Relaxed structures: Pnma Ni3B(010) on F-43m BeTe(110)

4 cells of Ni3B(010) on 4 of BeTe(110), with [101] along [1-1-2]; the film is strained by +2.9% and −1.6% in the plane and −0.5% along its normal. The learned potential PET-MAD placed the film on the substrate, for up to three pairs of terminations. DFT then relaxed up to 6 Å on each side of the interface, with the rest of the substrate held and the rest of the film rigid, and the same atoms of each slab alone.

The strained slab of Pnma Ni3B(010) alone (32 B and 96 Ni atoms), relaxed in r2SCAN+rVV10:
128
Lattice="3.9915 5.6448 0 -11.9745 5.6448 0 0 0 25.6" pbc="T T F"
Ni -0.713 2.075 6.987
Ni -6.701 4.898 6.987
Ni -4.101 4.87 7.027
Ni -1.71 6.309 6.986
Ni 0.888 6.281 7.025
Ni -10.089 7.694 7.028
Ni -7.697 9.132 6.987
Ni -5.101 9.103 7.027
Ni -4.291 2.566 7.589
Ni -1.948 4.019 7.598
Ni 0.696 3.978 7.59
Ni -10.278 5.39 7.588
Ni 3.039 5.428 7.595
Ni -7.937 6.841 7.597
Ni -5.29 6.799 7.59
Ni -2.95 8.251 7.596
B -0.651 3.101 8.816
B -3.532 3.987 8.836
B 1.457 5.398 8.836
B -6.639 5.924 8.815
B -9.52 6.811 8.836
B -1.65 7.339 8.814
B -4.531 8.221 8.836
B -7.636 10.161 8.814
Ni 0.464 1.437 8.902
Ni -2.237 1.823 8.879
Ni -5.523 4.261 8.902
Ni -8.224 4.645 8.879
Ni -0.532 5.677 8.902
Ni -3.232 6.056 8.88
Ni -6.521 8.496 8.903
Ni -9.22 8.88 8.88
Ni -4.279 2.496 10.077
Ni 0.71 3.908 10.076
Ni -1.952 4.032 10.088
Ni -10.265 5.318 10.076
Ni 3.036 5.442 10.089
Ni -5.276 6.73 10.076
Ni -7.941 6.853 10.089
Ni -2.952 8.264 10.088
Ni -0.755 2.104 10.89
Ni -4.071 4.808 10.877
Ni -6.742 4.926 10.89
Ni 0.919 6.219 10.877
Ni -1.753 6.338 10.891
Ni -10.058 7.631 10.877
Ni -5.069 9.041 10.877
Ni -7.741 9.16 10.891
Ni -2.798 2.821 12.102
B 0.626 2.931 12.102
Ni -5.504 3.139 12.102
Ni 2.191 4.233 12.102
Ni -0.515 4.55 12.102
B -2.48 4.852 12.102
Ni -8.785 5.644 12.102
B -5.361 5.753 12.102
Ni -11.491 5.962 12.102
B 2.509 6.263 12.102
Ni -3.796 7.055 12.102
B -0.372 7.164 12.102
Ni -6.502 7.373 12.102
B -8.468 7.674 12.102
B -3.478 9.086 12.102
B -6.359 9.987 12.102
Ni -0.749 2.1 13.324
Ni -4.07 4.806 13.329
Ni -6.736 4.923 13.324
Ni 0.919 6.217 13.329
Ni -1.746 6.334 13.324
Ni -10.058 7.629 13.329
Ni -5.068 9.04 13.329
Ni -7.734 9.156 13.324
Ni -4.266 2.499 14.134
Ni 0.723 3.91 14.134
Ni -1.945 4.028 14.128
Ni -10.253 5.322 14.134
Ni 3.045 5.439 14.128
Ni -5.264 6.733 14.134
Ni -7.932 6.85 14.128
Ni -2.943 8.261 14.128
B -0.658 3.066 15.329
B -3.536 3.985 15.336
B 1.453 5.396 15.336
B -6.646 5.888 15.329
B -9.523 6.807 15.336
B -1.656 7.3 15.329
B -4.534 8.218 15.336
B -7.644 10.122 15.329
Ni 0.489 1.474 15.371
Ni -2.213 1.776 15.372
Ni -5.498 4.296 15.371
Ni -8.2 4.598 15.372
Ni -0.509 5.708 15.371
Ni -3.211 6.009 15.372
Ni -6.496 8.53 15.371
Ni -9.198 8.832 15.372
Ni -4.278 2.473 16.539
Ni 0.711 3.884 16.539
Ni -1.951 4.035 16.544
Ni -10.265 5.295 16.539
Ni 3.039 5.446 16.544
Ni -5.276 6.706 16.539
Ni -7.938 6.857 16.544
Ni -2.949 8.269 16.544
Ni -0.771 2.104 17.497
Ni -4.097 4.747 17.476
Ni -6.759 4.926 17.497
Ni 0.893 6.158 17.476
Ni -1.769 6.337 17.497
Ni -10.084 7.569 17.476
Ni -5.095 8.981 17.476
Ni -7.757 9.16 17.497
B 0.638 3.012 18.423
B -2.445 4.749 18.41
B -5.35 5.834 18.423
B 2.544 6.16 18.41
B -0.36 7.245 18.423
B -8.433 7.571 18.41
B -3.443 8.982 18.41
B -6.347 10.068 18.423
Ni -2.812 2.796 18.533
Ni 2.178 4.208 18.533
Ni -8.799 5.619 18.533
Ni -3.81 7.03 18.533
Ni -5.528 3.107 18.585
Ni -0.539 4.518 18.585
Ni -11.515 5.929 18.585
Ni -6.526 7.34 18.585

The interface (32 B, 40 Be, 96 Ni and 40 Te atoms), relaxed in r2SCAN+rVV10:
208
Lattice="3.9915 5.6448 0 -11.9745 5.6448 0 0 0 44.8" pbc="T T F"
Te 0.005 1.301 6.63
Te -7.978 6.946 6.63
Te -3.986 6.946 6.63
Te 0.005 6.946 6.63
Be -1.991 2.413 7.271
Be -9.974 8.058 7.271
Be -5.982 8.058 7.271
Be -1.991 8.058 7.271
Be 0.002 0.013 8.711
Be -7.981 5.658 8.711
Be -3.989 5.658 8.711
Be 0.002 5.658 8.711
Te -5.985 4.237 8.794
Te -1.993 4.237 8.794
Te 1.998 4.237 8.794
Te -5.985 9.881 8.794
Te 0.002 1.399 10.758
Be -1.994 2.812 10.784
Te -7.981 7.044 10.758
Te -3.99 7.044 10.758
Te 0.002 7.044 10.758
Be -9.977 8.457 10.784
Be -5.985 8.457 10.784
Be -1.994 8.457 10.784
Be 0 0 12.755
Te -5.987 4.234 12.755
Te -1.996 4.234 12.755
Te 1.996 4.234 12.755
Be -7.983 5.645 12.755
Be -3.992 5.645 12.755
Be 0 5.645 12.755
Te -5.987 9.879 12.755
Te 0 1.411 14.75
Be -5.987 2.822 14.75
Be -1.996 2.822 14.75
Be 1.996 2.822 14.75
Te -7.983 7.056 14.75
Te -3.992 7.056 14.75
Te 0 7.056 14.75
Be -5.987 8.467 14.75
Be 0 0 16.746
Te -5.987 4.234 16.746
Te -1.996 4.234 16.746
Te 1.996 4.234 16.746
Be -7.983 5.645 16.746
Be -3.992 5.645 16.746
Be 0 5.645 16.746
Te -5.987 9.879 16.746
Te 0 1.411 18.742
Be -5.987 2.822 18.742
Be -1.996 2.822 18.742
Be 1.996 2.822 18.742
Te -7.983 7.056 18.742
Te -3.992 7.056 18.742
Te 0 7.056 18.742
Be -5.987 8.467 18.742
Be -7.948 5.569 20.627
Te -5.958 4.212 20.731
Te -2.008 4.264 20.652
Te -5.994 9.906 20.703
Te 1.973 4.254 20.757
Be 3.974 5.649 20.773
Be -3.997 5.675 20.772
Be -0.024 5.684 20.793
Be -2.046 2.722 22.487
Te -7.937 7.03 22.52
Be -10.006 8.303 22.555
Be -5.976 8.444 22.602
Be -2.004 8.388 22.66
Te -0.059 1.387 22.836
Te -4.021 7.063 22.835
Te -0.002 7.011 22.859
Te -2.108 4.345 24.308
Be -8.118 5.773 24.514
Te -5.882 9.807 24.729
Te -6.003 4.216 24.829
Te -9.623 8.87 25.008
Be 0.118 1.461 25.535
Be -3.489 6.068 25.54
Be -0.654 5.913 25.556
Ni -9.574 6.507 26.088
Ni -4.667 7.948 26.122
Ni -7.944 10.536 26.141
Ni -0.851 3.533 26.204
Ni -3.748 3.778 26.159
Ni 1.44 5.149 26.227
Ni -6.848 6.228 26.19
Ni -1.899 7.771 26.173
Ni -1.158 1.193 27.281
B -2.308 2.807 27.341
Ni 1.129 2.772 27.305
Ni -7.155 3.927 27.339
Ni -2.136 5.455 27.312
B -3.318 7.08 27.346
Ni 0.159 7.086 27.318
Ni -8.128 8.128 27.267
Ni -5.84 9.877 27.336
B -0.148 5.061 27.41
B -8.273 5.591 27.404
Ni -4.803 5.725 27.384
B -11.164 6.377 27.37
B -6.159 7.799 27.402
B -5.168 3.619 27.534
B 2.712 4.145 27.529
Ni -0.906 3.597 28.59
Ni -3.531 3.713 28.598
Ni 1.416 5.111 28.648
Ni -6.916 6.394 28.621
Ni -9.589 6.477 28.592
Ni -1.924 7.788 28.624
Ni -4.584 7.925 28.622
Ni -7.894 10.655 28.613
Ni 0.286 1.667 29.38
Ni -2.358 1.766 29.386
Ni -5.682 4.465 29.39
Ni -8.366 4.574 29.386
Ni -0.708 5.887 29.393
Ni -3.36 6 29.417
Ni -6.706 8.708 29.371
Ni -9.328 8.788 29.376
Ni -4.405 2.483 30.62
B -0.992 2.591 30.622
Ni 0.58 3.886 30.622
Ni -2.133 4.206 30.628
B -4.105 4.52 30.623
Ni -10.4 5.3 30.631
B -6.989 5.408 30.611
Ni 2.858 5.637 30.637
B 0.881 5.937 30.624
Ni -5.416 6.703 30.63
B -1.989 6.835 30.635
Ni -8.133 7.03 30.632
B -10.105 7.341 30.611
Ni -3.137 8.455 30.626
B -5.118 8.748 30.61
B -7.983 9.655 30.618
Ni 0.29 1.645 31.843
Ni -2.376 1.762 31.837
Ni -5.697 4.468 31.843
Ni -8.363 4.585 31.837
Ni -0.708 5.879 31.843
Ni -3.373 5.996 31.837
Ni -6.695 8.702 31.843
Ni -9.361 8.818 31.837
Ni -0.904 3.572 32.647
Ni -3.572 3.69 32.642
Ni 1.418 5.101 32.642
Ni -6.891 6.395 32.647
Ni -9.559 6.512 32.642
Ni -1.902 7.806 32.647
Ni -4.57 7.923 32.642
Ni -7.889 10.628 32.647
Ni -1.138 1.124 33.846
Ni -7.125 3.946 33.846
Ni -2.135 5.357 33.846
Ni -8.123 8.18 33.846
B -2.284 2.738 33.86
Ni 1.14 2.861 33.851
B -5.156 3.641 33.866
B 2.706 4.149 33.86
B -0.167 5.053 33.866
B -8.271 5.56 33.86
Ni -4.847 5.684 33.851
B -11.144 6.464 33.866
B -3.282 6.971 33.86
Ni 0.142 7.095 33.851
B -6.154 7.875 33.866
Ni -5.845 9.917 33.851
Ni -0.912 3.569 35.085
Ni -3.563 3.693 35.092
Ni 1.427 5.105 35.092
Ni -6.899 6.392 35.085
Ni -9.55 6.516 35.092
Ni -1.909 7.803 35.085
Ni -4.56 7.927 35.092
Ni -7.897 10.625 35.085
Ni 0.289 1.628 35.835
Ni -2.376 1.756 35.849
Ni -5.698 4.45 35.835
Ni -8.363 4.578 35.849
Ni -0.709 5.862 35.835
Ni -3.374 5.989 35.849
Ni -6.696 8.684 35.835
Ni -9.361 8.812 35.849
Ni -4.44 2.51 37.124
B -0.989 2.573 37.071
Ni 0.549 3.921 37.124
B -4.095 4.521 37.063
Ni -10.427 5.333 37.124
B -6.977 5.395 37.071
B 0.894 5.932 37.063
Ni -5.438 6.744 37.124
B -1.987 6.806 37.071
B -10.082 7.343 37.063
B -5.093 8.755 37.063
B -7.975 9.629 37.071
Ni -2.125 4.171 37.161
Ni 2.864 5.583 37.161
Ni -8.112 6.994 37.161
Ni -3.123 8.405 37.161
Ni 0.31 1.686 38.217
Ni -2.388 1.751 38.21
Ni -5.678 4.508 38.217
Ni -8.376 4.573 38.21
Ni -0.688 5.92 38.217
Ni -3.386 5.984 38.21
Ni -6.675 8.742 38.217
Ni -9.374 8.807 38.21

The strained slab of Pnma Ni3B(010) alone (32 B and 96 Ni atoms), relaxed in r2SCAN+rVV10:
128
Lattice="3.9915 5.6448 0 -11.9745 5.6448 0 0 0 25.6" pbc="T T F"
Ni -3.61 3.644 6.801
Ni -0.9 3.571 6.811
Ni 1.378 5.058 6.799
Ni -6.892 6.394 6.81
Ni -9.597 6.467 6.803
Ni -1.898 7.806 6.81
Ni -4.605 7.878 6.8
Ni -7.879 10.634 6.809
Ni -1.177 1.151 7.877
B -2.304 2.754 7.943
Ni 1.149 2.821 7.921
Ni -7.162 3.973 7.877
B 2.689 4.171 7.939
Ni -2.173 5.384 7.877
B -8.292 5.574 7.945
Ni -4.843 5.64 7.92
B -3.301 6.986 7.944
Ni 0.148 7.05 7.92
Ni -8.159 8.212 7.876
Ni -5.838 9.87 7.919
B -5.19 3.636 7.954
B -0.2 5.046 7.955
B -11.178 6.465 7.956
B -6.186 7.867 7.953
Ni -0.921 3.58 9.181
Ni -3.58 3.693 9.191
Ni 1.412 5.105 9.191
Ni -6.909 6.403 9.18
Ni -9.565 6.517 9.191
Ni -1.918 7.813 9.18
Ni -4.577 7.927 9.191
Ni -7.904 10.637 9.179
Ni 0.281 1.644 9.945
Ni -5.708 4.466 9.945
Ni -0.717 5.877 9.945
Ni -6.705 8.699 9.945
Ni -2.372 1.761 9.953
Ni -8.358 4.584 9.952
Ni -3.368 5.995 9.952
Ni -9.354 8.818 9.953
Ni -4.419 2.474 11.184
B -1.001 2.594 11.18
Ni 0.571 3.885 11.184
Ni -2.145 4.212 11.189
B -4.119 4.519 11.176
Ni -10.406 5.297 11.184
B -6.989 5.417 11.18
Ni 2.845 5.624 11.188
B 0.871 5.93 11.177
Ni -5.417 6.708 11.184
B -1.999 6.827 11.18
Ni -8.133 7.034 11.189
B -10.106 7.343 11.176
Ni -3.143 8.445 11.188
B -5.117 8.753 11.176
B -7.986 9.651 11.181
Ni 0.283 1.645 12.403
Ni -2.383 1.762 12.397
Ni -5.705 4.468 12.403
Ni -8.37 4.584 12.397
Ni -0.715 5.879 12.403
Ni -3.381 5.996 12.397
Ni -6.702 8.701 12.403
Ni -9.368 8.818 12.397
Ni -0.911 3.572 13.207
Ni -3.579 3.689 13.201
Ni 1.411 5.101 13.201
Ni -6.898 6.394 13.207
Ni -9.566 6.512 13.201
Ni -1.909 7.806 13.207
Ni -4.577 7.923 13.201
Ni -7.896 10.628 13.207
Ni -1.145 1.124 14.405
B -2.291 2.738 14.42
Ni 1.133 2.861 14.41
B -5.163 3.641 14.426
Ni -7.132 3.946 14.405
B 2.698 4.149 14.42
B -0.174 5.053 14.426
Ni -2.143 5.357 14.405
B -8.278 5.56 14.42
Ni -4.854 5.683 14.41
B -11.151 6.464 14.426
B -3.289 6.971 14.42
Ni 0.135 7.095 14.41
B -6.161 7.875 14.426
Ni -8.13 8.18 14.405
Ni -5.852 9.917 14.41
Ni -0.919 3.569 15.645
Ni -6.906 6.391 15.645
Ni -1.917 7.803 15.645
Ni -7.904 10.625 15.645
Ni -3.57 3.693 15.652
Ni 1.42 5.104 15.652
Ni -9.557 6.516 15.652
Ni -4.568 7.927 15.652
Ni 0.282 1.628 16.394
Ni -2.383 1.755 16.409
Ni -5.705 4.45 16.394
Ni -8.37 4.578 16.409
Ni -0.716 5.862 16.394
Ni -3.381 5.989 16.409
Ni -6.703 8.684 16.394
Ni -9.368 8.812 16.409
B -0.997 2.572 17.63
B -4.102 4.521 17.622
B -6.984 5.395 17.63
B 0.887 5.932 17.622
B -1.995 6.806 17.63
B -10.089 7.343 17.622
B -5.1 8.755 17.622
B -7.982 9.629 17.63
Ni -4.447 2.51 17.684
Ni 0.542 3.921 17.684
Ni -2.132 4.171 17.721
Ni -10.435 5.332 17.684
Ni 2.857 5.583 17.721
Ni -5.445 6.744 17.684
Ni -8.12 6.994 17.721
Ni -3.13 8.405 17.721
Ni 0.302 1.686 18.776
Ni -2.396 1.75 18.769
Ni -5.685 4.508 18.776
Ni -8.383 4.573 18.769
Ni -0.695 5.919 18.776
Ni -3.393 5.984 18.769
Ni -6.683 8.742 18.776
Ni -9.381 8.806 18.769

The interface (32 B, 40 Be, 96 Ni and 40 Te atoms), relaxed in r2SCAN+rVV10:
208
Lattice="3.9915 5.6448 0 -11.9745 5.6448 0 0 0 44.8" pbc="T T F"
Te 0.005 1.301 6.661
Te -7.978 6.946 6.661
Te -3.986 6.946 6.661
Te 0.005 6.946 6.661
Be -1.991 2.413 7.302
Be -9.974 8.058 7.302
Be -5.982 8.058 7.302
Be -1.991 8.058 7.302
Be 0.002 0.013 8.743
Be -7.981 5.658 8.743
Be -3.989 5.658 8.743
Be 0.002 5.658 8.743
Te -5.985 4.237 8.825
Te -1.993 4.237 8.825
Te 1.998 4.237 8.825
Te -5.985 9.881 8.825
Te 0.002 1.399 10.79
Be -1.994 2.812 10.816
Te -7.981 7.044 10.79
Te -3.99 7.044 10.79
Te 0.002 7.044 10.79
Be -9.977 8.457 10.816
Be -5.985 8.457 10.816
Be -1.994 8.457 10.816
Be 0 0 12.786
Te -5.987 4.234 12.786
Te -1.996 4.234 12.786
Te 1.996 4.234 12.786
Be -7.983 5.645 12.786
Be -3.992 5.645 12.786
Be 0 5.645 12.786
Te -5.987 9.879 12.786
Te 0 1.411 14.782
Be -5.987 2.822 14.782
Be -1.996 2.822 14.782
Be 1.996 2.822 14.782
Te -7.983 7.056 14.782
Te -3.992 7.056 14.782
Te 0 7.056 14.782
Be -5.987 8.467 14.782
Be 0 0 16.778
Te -5.987 4.234 16.778
Te -1.996 4.234 16.778
Te 1.996 4.234 16.778
Be -7.983 5.645 16.778
Be -3.992 5.645 16.778
Be 0 5.645 16.778
Te -5.987 9.879 16.778
Te 0 1.411 18.773
Be -5.987 2.822 18.773
Be -1.996 2.822 18.773
Be 1.996 2.822 18.773
Te -7.983 7.056 18.773
Te -3.992 7.056 18.773
Te 0 7.056 18.773
Be -5.987 8.467 18.773
Te 1.963 4.241 20.729
Te -2.013 4.277 20.744
Be 3.972 5.62 20.739
Te -5.988 9.902 20.73
Te -6.002 4.209 20.765
Be -7.972 5.637 20.753
Be -4.036 5.658 20.832
Be -0.013 5.666 20.773
Be -10.035 8.332 22.551
Te -0.073 1.369 22.728
Be -1.985 2.82 22.673
Te -7.976 7.098 22.707
Be -2.067 8.379 22.707
Be -6.006 8.484 22.678
Te 0.026 7.104 22.761
Te -4.076 7.029 22.915
Te -1.843 4.368 24.538
Te -6.034 10.107 24.564
Te 2.036 3.926 24.686
Te -6.23 4.155 24.666
Be 3.738 5.68 24.779
Be 0.192 5.849 24.814
Be -8.04 5.932 24.864
Be -4.242 6.553 25.527
Ni 2.039 6.097 26.405
Ni -8.924 7.691 26.424
Ni -3.965 8.739 26.391
Ni -0.088 4.41 26.458
Ni -5.244 2.863 26.598
Ni -3.033 4.919 26.607
Ni -11.093 5.791 26.61
Ni -6.175 7.211 26.619
B -1.775 3.311 26.7
B -4.976 4.943 26.723
B 0.11 6.48 26.716
B -5.913 9.203 26.722
B 1.159 2.116 26.811
B -7.81 6.16 26.828
B -2.783 7.246 26.795
B 3.283 4.672 26.863
Ni -0.535 2.134 27.635
Ni -3.126 2.318 27.693
Ni 1.848 3.7 27.807
Ni -6.589 4.94 27.8
Ni -9.104 5.066 27.786
Ni -1.439 6.378 27.835
Ni -4.267 6.517 27.818
Ni -7.493 9.218 27.837
Ni -1.683 4.083 28.593
Ni -4.418 4.186 28.598
Ni 0.668 5.657 28.602
Ni -10.366 7.025 28.642
Ni -2.749 8.282 28.636
Ni -5.384 8.451 28.644
Ni 3.269 5.545 28.654
Ni -7.733 6.935 28.652
Ni -1.933 1.698 29.81
B -3.081 3.307 29.831
Ni 0.323 3.382 29.814
B -0.945 5.572 29.833
Ni -2.944 5.846 29.82
Ni -5.689 6.174 29.845
Ni -0.648 7.626 29.826
Ni -6.649 10.444 29.847
B 0.033 1.361 29.875
B -5.966 4.126 29.858
Ni -7.934 4.458 29.853
B 1.907 4.667 29.861
B -9.069 6.08 29.885
B -4.101 7.458 29.868
B -6.958 8.407 29.889
Ni -8.933 8.699 29.86
Ni -1.701 4.107 31.058
Ni -4.375 4.207 31.067
Ni 3.275 5.522 31.073
Ni 0.626 5.635 31.062
Ni -7.695 6.925 31.085
Ni -10.355 7.038 31.085
Ni -2.711 8.32 31.073
Ni -5.367 8.438 31.081
Ni -0.505 2.169 31.868
Ni -3.173 2.286 31.873
Ni 1.816 3.697 31.873
Ni -6.492 4.991 31.868
Ni -9.16 5.109 31.873
Ni -1.503 6.403 31.868
Ni -4.171 6.52 31.873
Ni -7.49 9.225 31.868
B 1.085 2.215 33.095
Ni -5.222 3.006 33.095
B -1.798 3.117 33.095
Ni -0.233 4.418 33.095
B 3.192 4.528 33.095
Ni -2.936 4.738 33.096
B -4.903 5.037 33.095
Ni -11.209 5.829 33.095
B -7.785 5.939 33.095
Ni 2.053 6.149 33.096
B 0.087 6.449 33.095
Ni -6.22 7.24 33.095
B -2.796 7.351 33.095
Ni -8.924 7.56 33.096
Ni -3.934 8.971 33.096
B -5.9 9.271 33.095
Ni -0.509 2.164 34.316
Ni -3.179 2.295 34.306
Ni 1.81 3.706 34.306
Ni -6.497 4.987 34.316
Ni -9.166 5.118 34.306
Ni -1.507 6.398 34.316
Ni -4.177 6.529 34.306
Ni -7.494 9.22 34.316
Ni -1.702 4.095 35.11
Ni -4.369 4.23 35.1
Ni 3.287 5.506 35.11
Ni 0.621 5.641 35.1
Ni -7.69 6.917 35.11
Ni -10.356 7.052 35.1
Ni -2.7 8.328 35.11
Ni -5.367 8.463 35.1
B 0.046 1.344 36.348
Ni -1.94 1.633 36.288
Ni 0.332 3.418 36.304
B -5.941 4.166 36.348
Ni -7.928 4.456 36.288
B -0.952 5.577 36.348
Ni -2.938 5.867 36.288
Ni -5.655 6.24 36.304
Ni -0.665 7.652 36.304
B -6.939 8.4 36.348
Ni -8.925 8.689 36.288
Ni -6.653 10.474 36.304
B -3.072 3.286 36.352
B 1.918 4.697 36.352
B -9.059 6.108 36.352
B -4.07 7.519 36.352
Ni -1.724 4.146 37.591
Ni -4.361 4.197 37.592
Ni 0.629 5.609 37.592
Ni 3.266 5.557 37.591
Ni -10.348 7.02 37.592
Ni -7.711 6.968 37.591
Ni -5.359 8.431 37.592
Ni -2.721 8.379 37.591
Ni -0.522 2.218 38.149
Ni -6.51 5.041 38.149
Ni -1.52 6.452 38.149
Ni -7.508 9.274 38.149
Ni -3.14 2.256 38.181
Ni 1.85 3.667 38.181
Ni -9.127 5.078 38.181
Ni -4.137 6.489 38.181

The strained slab of Pnma Ni3B(010) alone (32 B and 96 Ni atoms), relaxed in r2SCAN+rVV10:
128
Lattice="3.9915 5.6448 0 -11.9745 5.6448 0 0 0 25.6" pbc="T T F"
Ni -2.975 4.726 7.022
Ni 2.015 6.139 7.021
Ni -8.963 7.548 7.022
Ni -3.973 8.96 7.022
Ni -5.24 2.983 7.072
B -1.817 3.2 7.148
Ni -0.249 4.392 7.072
B 3.174 4.615 7.148
Ni -11.225 5.807 7.072
B -7.804 6.024 7.148
Ni -6.236 7.216 7.072
B -2.814 7.434 7.148
B 1.087 2.122 7.158
B -4.9 4.942 7.159
B 0.09 6.351 7.159
B -5.897 9.175 7.159
Ni -0.56 2.119 8.113
Ni -3.224 2.296 8.098
Ni 1.769 3.708 8.098
Ni -6.548 4.942 8.112
Ni -9.209 5.118 8.098
Ni -1.557 6.353 8.112
Ni -4.22 6.53 8.099
Ni -7.545 9.176 8.111
Ni -4.41 4.228 9.049
Ni 0.58 5.64 9.048
Ni -10.396 7.052 9.048
Ni -5.408 8.462 9.049
Ni -1.744 4.068 9.054
Ni 3.247 5.48 9.054
Ni -7.731 6.891 9.053
Ni -2.741 8.302 9.054
Ni -1.971 1.658 10.215
Ni 0.307 3.38 10.22
Ni -7.958 4.481 10.215
Ni -2.969 5.892 10.215
Ni -5.681 6.202 10.221
Ni -0.691 7.613 10.221
Ni -8.956 8.715 10.215
Ni -6.678 10.435 10.22
B -0.003 1.345 10.263
B -3.118 3.262 10.272
B -5.99 4.167 10.264
B 1.872 4.674 10.271
B -1 5.578 10.263
B -9.105 6.085 10.271
B -4.116 7.495 10.271
B -6.988 8.401 10.264
Ni -1.736 4.104 11.476
Ni -4.398 4.22 11.483
Ni 3.253 5.515 11.476
Ni 0.592 5.631 11.483
Ni -7.724 6.926 11.476
Ni -10.385 7.043 11.483
Ni -2.735 8.337 11.476
Ni -5.395 8.454 11.483
Ni -0.533 2.173 12.263
Ni -3.201 2.29 12.268
Ni 1.788 3.701 12.268
Ni -6.52 4.995 12.263
Ni -9.188 5.113 12.268
Ni -1.531 6.407 12.263
Ni -4.199 6.524 12.268
Ni -7.518 9.229 12.263
B 1.057 2.219 13.491
Ni -5.25 3.011 13.49
B -1.826 3.121 13.49
Ni -0.261 4.422 13.49
B 3.163 4.532 13.49
Ni -2.965 4.742 13.491
B -4.931 5.042 13.491
Ni -11.237 5.833 13.49
B -7.813 5.943 13.49
Ni 2.025 6.153 13.491
B 0.059 6.453 13.491
Ni -6.248 7.244 13.49
B -2.824 7.355 13.49
Ni -8.952 7.564 13.491
Ni -3.962 8.975 13.491
B -5.929 9.275 13.491
Ni -0.537 2.168 14.711
Ni -3.207 2.299 14.701
Ni 1.782 3.71 14.701
Ni -6.525 4.991 14.711
Ni -9.194 5.122 14.701
Ni -1.535 6.402 14.711
Ni -4.205 6.533 14.701
Ni -7.523 9.224 14.711
Ni -1.73 4.099 15.505
Ni -4.397 4.234 15.495
Ni 3.259 5.51 15.505
Ni 0.593 5.645 15.495
Ni -7.718 6.921 15.505
Ni -10.384 7.056 15.495
Ni -2.728 8.332 15.505
Ni -5.395 8.467 15.495
B 0.018 1.348 16.743
Ni -1.968 1.637 16.683
B -3.1 3.29 16.747
Ni 0.304 3.422 16.699
B -5.969 4.17 16.743
Ni -7.956 4.46 16.683
B 1.89 4.701 16.747
B -0.98 5.581 16.743
Ni -2.966 5.871 16.683
B -9.087 6.112 16.747
Ni -5.683 6.245 16.699
B -4.098 7.523 16.747
Ni -0.694 7.656 16.699
B -6.967 8.404 16.743
Ni -8.954 8.693 16.683
Ni -6.681 10.478 16.699
Ni -1.752 4.15 17.987
Ni -4.389 4.201 17.987
Ni 0.6 5.613 17.987
Ni 3.238 5.561 17.987
Ni -10.376 7.024 17.987
Ni -7.739 6.972 17.987
Ni -5.387 8.435 17.987
Ni -2.75 8.383 17.987
Ni -0.551 2.222 18.544
Ni -6.538 5.045 18.544
Ni -1.548 6.456 18.544
Ni -7.536 9.278 18.544
Ni -3.168 2.26 18.576
Ni 1.822 3.671 18.576
Ni -9.155 5.082 18.576
Ni -4.165 6.493 18.576
